Relaxed crystal structures

MnCu (P4/mmm), relaxed in r2SCAN:
{"group": "P4/mmm", "cell": {"a": 2.631, "c": 3.739}, "sites": [["Mn", "1a", 0, 0, 0], ["Cu", "1d", 0.5, 0.5, 0.5]]}

Mn4CuGe (P4/mmm), relaxed in r2SCAN:
{"group": "P4/mmm", "cell": {"a": 3.239, "c": 8.057}, "sites": [["Cu", "1a", 0, 0, 0], ["Ge", "1d", 0.5, 0.5, 0.5], ["Mn", "2g", 0, 0, 0.3269], ["Mn", "2h", 0.5, 0.5, 0.16]]}

Mn2Cu (Fddd), relaxed in r2SCAN:
{"group": "Fddd", "origin": 1, "cell": {"a": 7.727, "b": 4.663, "c": 8.972}, "sites": [["Cu", "8a", 0, 0, 0], ["Mn", "16e", 0.3303, 0, 0]]}

Mn4Cu (I4/mmm), relaxed in r2SCAN:
{"group": "I4/mmm", "cell": {"a": 3.163, "c": 13.953}, "sites": [["Cu", "2a", 0, 0, 0], ["Mn", "4e", 0, 0, 0.4052], ["Mn", "4e", 0, 0, 0.1963]]}

Mn3Cu2 (I4/mmm), relaxed in r2SCAN:
{"group": "I4/mmm", "cell": {"a": 3.126, "c": 13.664}, "sites": [["Mn", "2a", 0, 0, 0], ["Mn", "4e", 0, 0, 0.1993], ["Cu", "4e", 0, 0, 0.4017]]}

Mn2Cu (Fmmm), relaxed in r2SCAN:
{"group": "Fmmm", "cell": {"a": 3.638, "b": 3.864, "c": 11.444}, "sites": [["Mn", "8i", 0, 0, 0.3377], ["Cu", "4a", 0, 0, 0]]}

Mn2Cu (Immm), relaxed in r2SCAN:
{"group": "Immm", "cell": {"a": 2.675, "b": 3.769, "c": 7.963}, "sites": [["Mn", "4i", 0, 0, 0.3398], ["Cu", "2a", 0, 0, 0]]}
